Relaxed point defects in HfZrC2 (P4/mmm)

Each is one defect in a periodic cell, named by the atoms that it adds and removes. Nearby atoms may have rearranged, and its site needn't be the most stable one. Unless it was free, the lattice is the bulk crystal's, which may come from another functional.

Cu in place of one Hf atom (C32CuHf15Zr16), relaxed in r2SCAN:
64
Lattice="0 0 9.3524 -6.6128 -6.6128 -4.6762 6.6128 -6.6128 4.6762" pbc="T T T"
Cu -6.609 -6.611 -4.674
Zr -4.967 -8.252 -2.359
Zr -4.967 -4.969 -2.359
C -6.609 -6.611 -2.255
C -1.675 -11.545 0.001
Hf -3.312 -9.907 0.002
C -4.949 -8.27 0.001
C -1.655 -8.26 0.001
Hf -6.609 -6.611 0.001
Hf -3.299 -6.611 0.001
C -4.949 -4.951 0.001
C -1.656 -4.962 0.001
Hf -3.312 -3.314 0.002
C -1.675 -1.677 0.001
Zr -1.638 -11.582 2.317
C -3.303 -9.917 2.339
C 0.004 -9.929 2.329
Zr -1.651 -8.265 2.34
Zr 1.659 -8.265 2.339
C -6.609 -6.611 2.257
C 0.004 -6.611 2.339
C 3.323 -6.611 2.35
Zr -1.651 -4.956 2.34
Zr 1.659 -4.956 2.339
C -3.303 -3.304 2.339
C 0.004 -3.292 2.329
Zr -1.638 -1.639 2.317
Zr -4.968 -8.252 2.362
C -3.315 -6.611 2.35
Zr -4.967 -4.969 2.362
C -1.655 -11.564 4.677
Hf -3.293 -9.927 4.678
Hf 0.004 -9.913 4.678
C -4.93 -8.289 4.677
C -1.645 -8.27 4.678
C 1.653 -8.27 4.678
Hf -3.328 -6.611 4.678
Hf 0.004 -6.611 4.678
Hf 3.337 -6.611 4.678
C -1.645 -4.951 4.678
C 1.653 -4.951 4.678
C -4.929 -4.931 4.677
Hf -3.293 -3.295 4.678
Hf 0.004 -3.309 4.677
C -1.655 -1.657 4.677
Zr -1.638 -11.582 7.038
C -3.303 -9.917 7.016
C 0.004 -9.929 7.027
Zr -1.651 -8.265 7.016
Zr 1.659 -8.265 7.016
C -3.314 -6.611 7.005
C 0.004 -6.611 7.016
C 3.322 -6.611 7.005
Zr -1.651 -4.956 7.016
Zr 1.659 -4.956 7.016
C -3.303 -3.304 7.016
C 0.004 -3.292 7.026
Zr -1.638 -1.639 7.038
Hf 0.004 -9.943 9.354
C 1.664 -8.26 9.354
Hf 0.004 -6.61 9.354
Hf 3.306 -6.611 9.354
C 1.663 -4.961 9.354
Hf 0.004 -3.277 9.354

Cu in place of one Zr atom (C32CuHf16Zr15), relaxed in r2SCAN:
64
Lattice="0 0 9.3524 -6.6128 -6.6128 -4.6762 6.6128 -6.6128 4.6762" pbc="T T T"
Hf -6.6 -6.6 -4.657
Zr -4.96 -8.235 -2.338
Cu -4.96 -4.96 -2.338
C -1.641 -11.572 0.009
Hf -3.304 -9.917 0
Hf 0.013 -9.932 0.019
C -4.96 -8.254 -0.009
C -1.653 -8.266 0
Hf -6.6 -6.6 -0.019
Hf -3.319 -6.6 -0.019
Hf -0.002 -6.615 0
C -1.666 -4.96 -0.009
Hf -3.319 -3.319 -0.019
Hf -0.002 -3.304 0
C -1.653 -1.653 0
C -4.96 -4.96 0.051
Zr -1.623 -11.572 2.338
C -3.307 -9.915 2.338
C -0.006 -9.913 2.338
Zr -1.656 -8.263 2.338
Zr 1.653 -8.297 2.338
C -3.301 -6.619 2.338
C -0.005 -6.612 2.338
Zr -4.96 -4.96 2.338
Zr -1.648 -4.96 2.338
Zr 1.653 -4.96 2.338
C -3.301 -3.301 2.338
C -0.005 -3.307 2.338
Zr -1.656 -1.656 2.338
C -0.006 -0.006 2.338
C -4.96 -4.96 4.625
C -1.641 -11.572 4.668
Hf -3.304 -9.917 4.676
Hf 0.013 -9.932 4.657
C -4.96 -8.254 4.685
C -1.653 -8.266 4.676
C 1.653 -8.278 4.668
Hf -3.319 -6.6 4.696
Hf -0.002 -6.615 4.676
Hf 3.309 -6.615 4.676
C -1.666 -4.96 4.685
C 1.653 -4.96 4.676
Hf -3.319 -3.319 4.696
Hf -0.002 -3.304 4.676
C -1.653 -1.653 4.676
C -3.302 -9.92 7.014
C -0.006 -9.913 7.014
Zr -1.65 -8.269 7.014
Zr 1.653 -8.261 7.014
C -3.3 -6.619 7.014
C 0.001 -6.617 7.014
C 3.306 -6.617 7.014
Zr -1.684 -4.96 7.014
Zr 1.653 -4.96 7.014
C -3.3 -3.3 7.014
C 0.001 -3.302 7.014
Zr -1.65 -1.65 7.014
Zr 1.653 -1.658 7.014
C -0.006 -0.006 7.014
C 1.653 -8.278 9.361
Hf 3.309 -6.615 9.352
C 1.653 -4.96 9.352
C 3.311 -6.612 11.69
Zr 4.954 -4.96 11.69

Cu in place of one C atom (C31CuHf16Zr16), relaxed in r2SCAN:
64
Lattice="0 0 9.3524 -6.6128 -6.6128 -4.6762 6.6128 -6.6128 4.6762" pbc="T T T"
Zr -4.845 -4.845 -2.338
C -3.305 -3.305 -2.338
Hf 0 -9.92 0.008
C -1.651 -8.263 0
Hf -3.307 -6.613 -0.008
Hf 0 -6.613 0
C -4.957 -4.957 0.004
C -1.651 -4.962 0
Hf -3.306 -3.306 0
Hf 0 -3.305 0.008
C -1.656 -1.656 -0.004
C 0 -9.917 2.338
Zr -1.652 -8.24 2.338
Zr 1.652 -8.24 2.338
C -3.299 -6.613 2.338
C 0 -6.613 2.338
C 3.299 -6.613 2.338
Zr -1.652 -4.986 2.338
Zr 1.652 -4.986 2.338
Zr -4.945 -4.945 2.338
C -3.307 -3.307 2.338
C 0 -3.309 2.338
C 3.307 -3.307 2.338
Zr -1.768 -1.768 2.338
Zr 1.768 -1.768 2.338
Cu 0 0 2.338
Hf 0 -9.92 4.668
C -1.651 -8.263 4.676
C 1.651 -8.263 4.676
Hf -3.307 -6.613 4.684
Hf 0 -6.613 4.676
Hf 3.307 -6.613 4.684
C -4.957 -4.957 4.672
C -1.651 -4.962 4.676
C 1.651 -4.962 4.676
C 4.957 -4.957 4.672
Hf -3.306 -3.306 4.676
Hf 0 -3.305 4.668
Hf 3.306 -3.306 4.676
C -1.656 -1.656 4.68
C 1.656 -1.656 4.68
Hf 0 0 4.839
C 0 -9.912 7.014
Zr -1.627 -8.265 7.014
Zr 1.627 -8.265 7.014
C -3.304 -6.613 7.014
C 0 -6.613 7.014
C 3.304 -6.613 7.014
Zr -1.627 -4.96 7.014
Zr 1.627 -4.96 7.014
Zr 4.845 -4.845 7.014
C 0 -3.314 7.014
C 3.305 -3.305 7.014
Zr -1.667 -1.667 7.014
Zr 1.667 -1.667 7.014
C 0 0 7.014
Hf 0 0 9.189
Hf 3.307 -6.613 9.344
C 1.656 -1.656 9.349
C 1.651 -8.263 9.352
C 1.651 -4.962 9.352
C 4.957 -4.957 9.356
Hf 3.306 -3.306 9.352
Zr 4.945 -4.945 11.69

Al in place of one Hf atom (AlC32Hf15Zr16), relaxed in r2SCAN:
64
Lattice="0 0 9.3524 -6.6128 -6.6128 -4.6762 6.6128 -6.6128 4.6762" pbc="T T T"
Zr -4.971 -4.971 -2.353
C -3.315 -6.613 -2.343
C -3.306 -3.306 -2.338
Hf 0 -9.944 0
C -1.655 -8.266 0
Hf -3.311 -6.613 0
Hf 0 -6.613 0
C -4.959 -4.959 0
C -1.655 -4.96 0
Hf -3.301 -3.301 0
Hf 0 -3.281 0
C -1.649 -1.649 0
Al 0 0 0
C 0 -9.927 2.333
Zr -1.655 -8.268 2.338
Zr 1.655 -8.268 2.338
C -3.315 -6.613 2.343
C 0 -6.613 2.338
C 3.315 -6.613 2.343
Zr -1.655 -4.957 2.338
Zr 1.655 -4.957 2.338
C -3.306 -3.306 2.338
C 0 -3.298 2.333
C 3.306 -3.306 2.338
Zr -1.642 -1.642 2.324
Zr 1.642 -1.642 2.324
C 0 0 2.334
Zr -4.971 -4.971 2.353
Hf 0 -9.923 4.676
C -1.653 -8.268 4.676
C 1.653 -8.268 4.676
Hf -3.331 -6.613 4.676
Hf 0 -6.613 4.676
Hf 3.331 -6.613 4.676
C -4.963 -4.963 4.676
C -1.653 -4.958 4.676
C 1.653 -4.958 4.676
C 4.963 -4.963 4.676
Hf -3.312 -3.312 4.676
Hf 0 -3.302 4.676
Hf 3.312 -3.312 4.676
C -1.654 -1.654 4.676
C 1.654 -1.654 4.676
Hf 0 0 4.676
C 0 -9.927 7.019
Zr -1.655 -8.268 7.014
Zr 1.655 -8.268 7.014
C 0 -6.613 7.014
C 3.315 -6.613 7.009
Zr -1.655 -4.957 7.014
Zr 1.655 -4.957 7.014
Zr 4.971 -4.971 7
C 0 -3.298 7.019
C 3.306 -3.306 7.014
Zr -1.642 -1.642 7.029
Zr 1.642 -1.642 7.029
C 0 0 7.018
C 1.655 -8.266 9.352
Hf 3.311 -6.613 9.352
C 1.655 -4.96 9.352
C 4.959 -4.959 9.352
Hf 3.301 -3.301 9.352
C 1.649 -1.649 9.352
Zr 4.971 -4.971 11.705

Al in place of one Zr atom (AlC32Hf16Zr15), relaxed in r2SCAN:
64
Lattice="0 0 9.3524 -6.6128 -6.6128 -4.6762 6.6128 -6.6128 4.6762" pbc="T T T"
Hf -6.599 -6.599 -4.659
C -3.306 -9.917 -2.338
Zr -4.96 -8.238 -2.338
C -6.597 -6.597 -2.338
C -3.323 -6.597 -2.338
Al -4.96 -4.96 -2.338
C -3.323 -3.323 -2.338
C -1.645 -11.572 0.005
Hf -3.303 -9.916 0
Hf 0.014 -9.933 0.017
C -4.96 -8.257 -0.005
C -1.653 -8.266 0
Hf -6.599 -6.599 -0.017
Hf -3.321 -6.599 -0.017
Hf -0.004 -6.616 0
C -4.96 -4.96 -0.027
C -1.662 -4.96 -0.005
Hf -3.321 -3.321 -0.017
Hf -0.004 -3.303 0
C -1.653 -1.653 0
Zr -1.625 -11.572 2.338
C -3.304 -9.918 2.338
C 0.016 -9.935 2.338
Zr -4.96 -8.261 2.338
Zr -1.645 -8.274 2.338
Zr 1.653 -8.294 2.338
C -6.612 -6.612 2.338
C -3.308 -6.612 2.338
C -0.001 -6.615 2.338
C 3.307 -6.615 2.338
Zr -4.96 -4.96 2.338
Zr -1.658 -4.96 2.338
Zr 1.653 -4.96 2.338
C -3.308 -3.308 2.338
C -0.001 -3.304 2.338
Zr -1.645 -1.645 2.338
C -1.645 -11.572 4.672
Hf -3.303 -9.916 4.676
Hf 0.014 -9.933 4.659
C -4.96 -8.257 4.681
C -1.653 -8.266 4.676
C 1.653 -8.275 4.672
Hf -3.321 -6.599 4.693
Hf -0.004 -6.616 4.676
Hf 3.31 -6.616 4.676
C -4.96 -4.96 4.703
C -1.662 -4.96 4.681
C 1.653 -4.96 4.676
Hf -3.321 -3.321 4.693
Hf -0.004 -3.303 4.676
C -1.653 -1.653 4.676
Zr -1.648 -11.572 7.014
C 0.001 -9.92 7.014
Zr -1.661 -8.258 7.014
Zr 1.653 -8.271 7.014
C -0.002 -6.614 7.014
C 3.309 -6.614 7.014
Zr -1.681 -4.96 7.014
Zr 1.653 -4.96 7.014
C -0.002 -3.306 7.014
Zr -1.661 -1.661 7.014
C 1.653 -8.275 9.357
Hf 3.31 -6.616 9.352
C 1.653 -4.96 9.352

Al in place of one C atom (AlC31Hf16Zr16), relaxed in r2SCAN:
64
Lattice="0 0 9.3524 -6.6128 -6.6128 -4.6762 6.6128 -6.6128 4.6762" pbc="T T T"
Zr -4.956 -8.265 -2.345
C -3.293 -6.62 -2.328
C -3.293 -3.294 -2.328
Zr -4.956 -4.957 -2.162
Hf -0.137 -9.776 0.001
C -1.663 -8.25 0.001
Hf -3.283 -6.63 0.001
C -4.956 -4.957 0.001
C -1.641 -4.957 0.001
Hf -3.283 -3.285 0.001
C -1.663 -1.665 0.001
Hf -0.137 -0.139 0.001
Zr -4.956 -4.957 2.165
Zr -1.65 -11.57 2.332
C -0.006 -9.907 2.348
Zr -4.956 -8.265 2.347
Zr -1.649 -8.264 2.339
Zr 1.657 -8.263 2.332
C -3.293 -6.621 2.331
C 0.009 -6.606 2.339
C 3.306 -6.606 2.34
Zr -1.649 -4.957 2.347
Zr 1.657 -4.957 2.339
C -3.293 -3.294 2.331
C 0.009 -3.309 2.339
C 3.306 -3.309 2.339
Zr -1.649 -1.651 2.339
C -0.006 -0.008 2.348
Hf -0.015 -9.898 4.678
C -1.635 -8.278 4.678
C 1.657 -8.256 4.678
Hf -3.162 -6.752 4.678
Hf 0.033 -6.605 4.678
Hf 3.281 -6.605 4.678
Al -4.955 -4.957 4.678
C -1.628 -4.957 4.678
C 1.657 -4.957 4.678
C 4.942 -4.957 4.678
Hf 0.033 -3.31 4.678
Hf 3.281 -3.31 4.678
Hf -3.161 -3.163 4.678
C 1.657 -1.659 4.678
C -1.635 -1.637 4.678
Hf -0.015 -0.017 4.678
Zr -1.65 -11.57 7.024
C -0.006 -9.907 7.007
Zr -1.649 -8.264 7.016
Zr 1.657 -8.263 7.024
C 0.009 -6.606 7.016
C 3.306 -6.606 7.016
Zr -1.649 -4.957 7.008
Zr 1.657 -4.957 7.016
C 0.009 -3.309 7.016
C 3.306 -3.309 7.016
Zr -1.649 -1.651 7.016
C -0.006 -0.008 7.007
C 1.657 -8.243 9.354
Hf 0.009 -6.581 9.354
Hf 3.305 -6.581 9.354
C 1.657 -4.957 9.354
C 4.955 -4.957 9.354
Hf 0.009 -3.333 9.354
Hf 3.305 -3.334 9.354
C 1.657 -1.672 9.354

Ag in place of one Hf atom (AgC32Hf15Zr16), relaxed in r2SCAN:
64
Lattice="0 0 9.3524 -6.6128 -6.6128 -4.6762 6.6128 -6.6128 4.6762" pbc="T T T"
Zr -4.966 -4.966 -2.353
C -3.306 -3.306 -2.338
Hf 0 -9.932 0
C -1.658 -8.259 0
Hf -3.298 -6.613 0
Hf 0 -6.613 0
C -1.658 -4.966 0
C -4.95 -4.95 0
Hf -3.32 -3.32 0
Hf 0 -3.294 0
C -1.705 -1.705 0
Ag 0 0 0
C 0 -9.931 2.327
Zr -1.653 -8.266 2.338
Zr 1.653 -8.266 2.338
C -3.318 -6.613 2.349
C 0 -6.613 2.338
C 3.318 -6.613 2.349
Zr -1.653 -4.959 2.338
Zr 1.653 -4.959 2.338
C -3.306 -3.306 2.338
C 0 -3.295 2.327
C 3.306 -3.306 2.338
Zr -1.646 -1.646 2.323
Zr 1.646 -1.646 2.323
Zr -4.966 -4.966 2.353
C 0 0 2.462
Hf 0 -9.911 4.676
C -1.647 -8.271 4.676
C 1.647 -8.271 4.676
Hf -3.319 -6.613 4.676
Hf 0 -6.613 4.676
Hf 3.319 -6.613 4.676
C -1.647 -4.954 4.676
C 1.647 -4.954 4.676
C -4.908 -4.908 4.676
C 4.908 -4.908 4.676
Hf -3.293 -3.293 4.676
Hf 0 -3.315 4.676
Hf 3.293 -3.293 4.676
C -1.663 -1.663 4.676
C 1.663 -1.663 4.676
Hf 0 0 4.676
C 0 0 6.89
C 0 -9.931 7.025
Zr -1.653 -8.266 7.014
Zr 1.653 -8.266 7.014
C -3.318 -6.613 7.004
C 0 -6.613 7.014
C 3.318 -6.613 7.004
Zr -1.653 -4.959 7.014
Zr 1.653 -4.959 7.014
Zr 4.966 -4.966 6.999
C 0 -3.295 7.025
C 3.306 -3.306 7.014
Zr -1.646 -1.646 7.029
Zr 1.646 -1.646 7.029
C 1.658 -8.259 9.352
Hf 3.298 -6.613 9.352
C 1.658 -4.966 9.352
C 4.95 -4.95 9.352
Hf 3.32 -3.32 9.352
C 1.705 -1.705 9.352
Zr 4.966 -4.966 11.706

Ag in place of one Zr atom (AgC32Hf16Zr15), relaxed in r2SCAN:
64
Lattice="0 0 9.3524 -6.6128 -6.6128 -4.6762 6.6128 -6.6128 4.6762" pbc="T T T"
Hf -6.605 -6.605 -4.666
Zr -4.96 -8.247 -2.338
Ag -4.96 -4.96 -2.338
C -1.642 -11.572 0.008
Hf -3.305 -9.918 0
Hf 0.007 -9.927 0.01
C -4.96 -8.255 -0.008
C -1.653 -8.266 0
Hf -6.605 -6.605 -0.01
Hf -3.314 -6.605 -0.01
Hf -0.001 -6.614 0
C -1.665 -4.96 -0.008
Hf -3.314 -3.314 -0.01
Hf -0.001 -3.305 0
C -1.653 -1.653 0
C -4.96 -4.96 0.096
Zr -1.634 -11.572 2.338
C -0.034 -9.885 2.338
Zr -1.659 -8.26 2.338
Zr 1.653 -8.285 2.338
C -3.297 -6.622 2.338
C -0.003 -6.61 2.338
Zr -4.96 -4.96 2.338
Zr -1.643 -4.96 2.338
Zr 1.653 -4.96 2.338
C -3.297 -3.297 2.338
C -0.003 -3.309 2.338
Zr -1.659 -1.659 2.338
C -0.034 -0.034 2.338
C -4.96 -4.96 4.58
C -1.642 -11.572 4.668
Hf -3.305 -9.918 4.676
Hf 0.007 -9.927 4.666
C -4.96 -8.255 4.684
C -1.653 -8.266 4.676
C 1.653 -8.277 4.668
Hf -3.314 -6.605 4.686
Hf -0.001 -6.614 4.676
Hf 3.307 -6.614 4.676
C -1.665 -4.96 4.684
C 1.653 -4.96 4.676
Hf -3.314 -3.314 4.686
Hf -0.001 -3.305 4.676
C -1.653 -1.653 4.676
C -0.009 -9.91 7.014
Zr -1.648 -8.272 7.014
Zr 1.653 -8.256 7.014
C -3.272 -6.647 7.014
C 0.003 -6.616 7.014
C 3.303 -6.616 7.014
Zr -1.673 -4.96 7.014
Zr 1.653 -4.96 7.014
C -3.272 -3.272 7.014
C 0.003 -3.303 7.014
C 3.303 -3.303 7.014
Zr 1.653 -1.663 7.014
Zr -1.648 -1.648 7.014
C -0.009 -0.009 7.014
C 1.653 -8.277 9.36
Hf 3.307 -6.614 9.352
C 1.653 -4.96 9.352
C 3.31 -6.61 11.69
Zr 4.95 -4.96 11.69
C 3.31 -3.309 11.69

Ag in place of one C atom (AgC31Hf16Zr16), relaxed in r2SCAN:
64
Lattice="0 0 9.3524 -6.6128 -6.6128 -4.6762 6.6128 -6.6128 4.6762" pbc="T T T"
Zr -4.96 -4.96 -2.133
Hf -0.17 -9.749 0
C -1.675 -8.244 0
Hf -3.288 -6.631 0
Hf 0.001 -6.575 0
C -4.96 -4.96 0
C -1.645 -4.96 0
Hf -3.288 -3.288 0
Hf 0.001 -3.344 0
C -1.675 -1.675 0
Hf -0.17 -0.17 0
Zr -4.96 -4.96 2.133
C -0.004 -9.916 2.335
Zr -1.653 -8.266 2.338
Zr 1.653 -8.266 2.326
C -3.303 -6.616 2.341
C 0.004 -6.609 2.338
C 3.303 -6.609 2.338
Zr 1.653 -4.96 2.338
C -3.303 -3.303 2.341
C 0.004 -3.31 2.338
C 3.303 -3.31 2.338
Zr -1.653 -1.653 2.338
Zr 1.653 -1.653 2.326
C -0.004 -0.004 2.335
Zr -1.654 -4.96 2.35
Hf -0.018 -9.901 4.676
C -1.631 -8.288 4.676
C 1.653 -8.258 4.676
Hf -3.136 -6.783 4.676
Hf 0.038 -6.612 4.676
Hf 3.269 -6.612 4.676
Ag -4.96 -4.96 4.676
C -1.647 -4.96 4.676
C 1.653 -4.96 4.676
C 4.953 -4.96 4.676
Hf 0.038 -3.307 4.676
Hf 3.269 -3.307 4.676
Hf -3.136 -3.136 4.676
C 1.653 -1.661 4.676
C -1.631 -1.631 4.676
Hf -0.018 -0.018 4.676
C -0.004 -9.916 7.017
Zr -1.653 -8.266 7.014
Zr 1.653 -8.266 7.026
C -3.303 -6.616 7.011
C 0.004 -6.609 7.014
C 3.303 -6.609 7.014
Zr -1.654 -4.96 7.002
Zr 1.653 -4.96 7.014
Zr 4.96 -4.96 7.002
C -3.303 -3.303 7.011
C 0.004 -3.31 7.014
C 3.303 -3.31 7.014
Zr -1.653 -1.653 7.014
Zr 1.653 -1.653 7.026
C -0.004 -0.004 7.017
C 1.653 -8.26 9.352
Hf 3.306 -6.575 9.352
C 1.653 -4.96 9.352
C 4.951 -4.96 9.352
Hf 3.306 -3.344 9.352
C 1.653 -1.66 9.352
Zr 4.96 -4.96 11.702

Ge in place of one Hf atom (C32GeHf15Zr16), relaxed in r2SCAN:
64
Lattice="0 0 9.3524 -6.6128 -6.6128 -4.6762 6.6128 -6.6128 4.6762" pbc="T T T"
Zr -4.954 -8.265 -2.343
Zr -4.953 -4.954 -2.335
C -1.628 -11.587 0.008
Hf -3.299 -9.923 0.001
Hf 0.002 -9.921 0.002
C -4.952 -8.269 -0.005
C -1.648 -8.267 0
Hf -6.61 -6.613 -0.007
Hf -3.303 -6.612 -0.001
C -4.953 -4.955 -0.005
C -1.649 -4.958 0
Hf -3.299 -3.302 0.002
Hf 0.001 -3.289 0.001
C -1.652 -1.653 0.006
Ge 0.026 -13.159 0.131
C 0.005 -13.219 2.311
Zr -1.652 -11.568 2.339
C -3.305 -9.916 2.337
C 0.004 -9.921 2.337
Zr -4.969 -8.251 2.344
Zr -1.652 -8.264 2.339
Zr 1.659 -8.264 2.339
C -6.608 -6.608 2.284
C -3.313 -6.612 2.343
C 0.004 -6.61 2.34
Zr -4.969 -4.971 2.339
Zr -1.652 -4.959 2.339
Zr 1.659 -4.959 2.339
C -3.307 -3.309 2.34
C 0.004 -3.298 2.335
Zr -1.651 -1.653 2.331
C -1.653 -11.568 4.671
Hf -3.307 -9.915 4.678
Hf 0.004 -9.918 4.675
C -4.961 -8.254 4.683
C -1.651 -8.263 4.677
C 1.657 -8.263 4.677
Hf -3.311 -6.616 4.678
Hf 0.005 -6.612 4.676
Hf 3.322 -6.617 4.678
C -4.979 -4.978 4.684
C -1.653 -4.959 4.676
C 1.66 -4.958 4.676
Hf -3.306 -3.309 4.677
Hf 0.004 -3.303 4.674
C -1.654 -1.656 4.671
Zr -1.636 -11.584 7.017
C -3.3 -9.921 7.015
C 0.004 -9.927 7.019
Zr -1.649 -8.267 7.015
Zr 1.656 -8.267 7.015
C -3.307 -6.612 7.013
C 0.004 -6.611 7.016
C 3.316 -6.612 7.011
Zr -1.649 -4.956 7.015
Zr 1.656 -4.956 7.015
C -3.302 -3.304 7.012
C 0.003 -3.294 7.02
Zr -1.637 -1.64 7.022
C 1.656 -8.268 9.353
Hf 0.004 -6.608 9.353
Hf 3.311 -6.612 9.351
C 1.657 -4.957 9.353
C 3.321 -6.612 11.696

Ge in place of one Zr atom (C32GeHf16Zr15), relaxed in r2SCAN:
64
Lattice="0 0 9.3524 -6.6128 -6.6128 -4.6762 6.6128 -6.6128 4.6762" pbc="T T T"
Hf -6.607 -6.607 -4.67
C -3.308 -9.916 -2.338
Zr -4.96 -8.251 -2.338
C -6.591 -6.591 -2.338
C -3.328 -6.591 -2.338
Ge -4.96 -4.96 -2.338
C -3.328 -3.328 -2.338
C -1.645 -11.572 0.003
Hf -3.305 -9.918 0
Hf 0.006 -9.925 0.006
C -4.96 -8.258 -0.003
C -1.653 -8.266 0
Hf -6.607 -6.607 -0.006
Hf -3.313 -6.607 -0.006
Hf -0.002 -6.614 0
C -4.96 -4.96 -0.03
C -1.661 -4.96 -0.003
Hf -3.313 -3.313 -0.006
Hf -0.002 -3.305 0
C -1.653 -1.653 0
Zr -1.639 -11.572 2.338
C -3.303 -9.921 2.338
C 0.021 -9.94 2.338
Zr -4.96 -8.264 2.338
Zr -1.644 -8.275 2.338
Zr 1.653 -8.28 2.338
C -3.306 -6.614 2.338
C 0.002 -6.616 2.338
C 3.305 -6.616 2.338
Zr -4.96 -4.96 2.338
Zr -1.655 -4.96 2.338
Zr 1.653 -4.96 2.338
C -3.306 -3.306 2.338
C 0.002 -3.303 2.338
Zr -1.644 -1.644 2.338
C -1.645 -11.572 4.673
Hf -3.305 -9.918 4.676
Hf 0.006 -9.925 4.67
C -4.96 -8.258 4.68
C -1.653 -8.266 4.676
C 1.653 -8.274 4.673
Hf -3.313 -6.607 4.682
Hf -0.002 -6.614 4.676
Hf 3.308 -6.614 4.676
C -4.96 -4.96 4.707
C -1.661 -4.96 4.68
C 1.653 -4.96 4.676
Hf -3.313 -3.313 4.682
Hf -0.002 -3.305 4.676
C -1.653 -1.653 4.676
Zr -1.651 -11.572 7.014
C -0.001 -9.918 7.014
Zr -1.662 -8.257 7.014
Zr 1.653 -8.268 7.014
C -0.004 -6.611 7.014
C 3.31 -6.611 7.014
Zr -1.668 -4.96 7.014
Zr 1.653 -4.96 7.014
C -0.004 -3.308 7.014
Zr -1.662 -1.662 7.014
C -0.001 -0.001 7.014
C 1.653 -8.274 9.356
Hf 3.308 -6.614 9.352
C 1.653 -4.96 9.352

Ge in place of one C atom (C31GeHf16Zr16), relaxed in r2SCAN:
64
Lattice="0 0 9.3524 -6.6128 -6.6128 -4.6762 6.6128 -6.6128 4.6762" pbc="T T T"
C -3.288 -6.625 -2.32
C -3.288 -3.29 -2.32
Zr -4.956 -4.957 -2.198
Hf -0.11 -9.803 0.001
C -1.666 -8.247 0.002
Hf -3.286 -6.627 0.001
C -4.955 -4.957 0.002
C -1.643 -4.957 0.001
Hf -3.287 -3.288 0.001
C -1.666 -1.668 0.001
Hf -0.11 -0.112 0.001
Zr -4.956 -4.957 2.201
Zr -1.649 -8.264 2.34
Zr 1.657 -8.257 2.338
C -3.288 -6.625 2.323
C 0.009 -6.606 2.34
C 3.305 -6.606 2.339
Zr -1.643 -4.957 2.341
Zr 1.657 -4.957 2.34
C -3.288 -3.29 2.323
C 0.009 -3.309 2.34
C 3.305 -3.309 2.34
Zr -1.649 -1.651 2.34
Zr 1.657 -1.657 2.338
C -0.01 -9.903 2.356
C -0.01 -0.012 2.356
Hf -0.012 -9.901 4.678
C -1.633 -8.28 4.678
C 1.657 -8.257 4.678
Hf -3.188 -6.725 4.678
Hf 0.025 -6.602 4.678
Hf 3.289 -6.602 4.678
Ge -4.956 -4.957 4.678
C -1.617 -4.957 4.678
C 1.657 -4.957 4.678
C 4.931 -4.957 4.678
Hf 0.025 -3.312 4.678
Hf 3.289 -3.312 4.678
Hf -3.188 -3.19 4.678
C 1.657 -1.658 4.678
C -1.633 -1.634 4.678
Hf -0.012 -0.014 4.678
C -0.01 -9.903 6.999
Zr -1.649 -8.264 7.016
Zr 1.657 -8.257 7.017
C 0.009 -6.606 7.016
C 3.305 -6.606 7.016
Zr -1.643 -4.957 7.014
Zr 1.657 -4.957 7.016
Zr 4.957 -4.957 7.014
C 0.009 -3.309 7.016
C 3.305 -3.309 7.016
Zr -1.649 -1.651 7.015
Zr 1.657 -1.657 7.017
C -0.01 -0.012 6.999
C 1.657 -8.231 9.354
Hf 0.012 -6.59 9.354
Hf 3.302 -6.59 9.354
C 1.657 -4.957 9.354
C 4.957 -4.957 9.354
Hf 0.012 -3.325 9.354
Hf 3.302 -3.325 9.354
C 1.657 -1.683 9.354
Zr 4.957 -4.957 11.693

Mg in place of one Hf atom (C32Hf15MgZr16), relaxed in r2SCAN:
64
Lattice="0 0 9.3524 -6.6128 -6.6128 -4.6762 6.6128 -6.6128 4.6762" pbc="T T T"
Zr -4.969 -4.969 -2.356
C -3.306 -3.306 -2.338
Hf 0 -9.94 0
C -1.656 -8.259 0
Hf -3.306 -6.613 0
Hf 0 -6.613 0
C -4.958 -4.958 0
C -1.656 -4.967 0
Hf -3.31 -3.31 0
Hf 0 -3.286 0
C -1.7 -1.7 0
Mg 0 0 0
C 0 -9.926 2.331
Zr -1.654 -8.267 2.338
Zr 1.654 -8.267 2.338
C -3.314 -6.613 2.345
C 0 -6.613 2.338
C 3.314 -6.613 2.345
Zr -1.654 -4.959 2.338
Zr 1.654 -4.959 2.338
C -3.306 -3.306 2.338
C 0 -3.299 2.331
C 3.306 -3.306 2.338
Zr -1.644 -1.644 2.32
Zr 1.644 -1.644 2.32
Zr -4.969 -4.969 2.356
C 0 0 2.4
Hf 0 -9.919 4.676
C -1.646 -8.269 4.676
C 1.646 -8.269 4.676
Hf -3.327 -6.613 4.676
Hf 0 -6.613 4.676
Hf 3.327 -6.613 4.676
C -1.646 -4.957 4.676
C 1.646 -4.957 4.676
C -4.913 -4.913 4.676
C 4.913 -4.913 4.676
Hf -3.303 -3.303 4.676
Hf 0 -3.307 4.676
Hf 3.303 -3.303 4.676
C -1.655 -1.655 4.676
C 1.655 -1.655 4.676
Hf 0 0 4.676
C 0 -9.926 7.021
Zr -1.654 -8.267 7.014
Zr 1.654 -8.267 7.014
C -3.314 -6.613 7.008
C 0 -6.613 7.014
C 3.314 -6.613 7.008
Zr -1.654 -4.959 7.014
Zr 1.654 -4.959 7.014
Zr 4.969 -4.969 6.996
C 0 -3.299 7.021
C 3.306 -3.306 7.014
Zr -1.644 -1.644 7.032
Zr 1.644 -1.644 7.032
C 0 0 6.952
C 1.656 -8.259 9.352
Hf 3.306 -6.613 9.352
C 1.656 -4.967 9.352
C 4.958 -4.958 9.352
Hf 3.31 -3.31 9.352
C 1.7 -1.7 9.352
Zr 4.969 -4.969 11.708
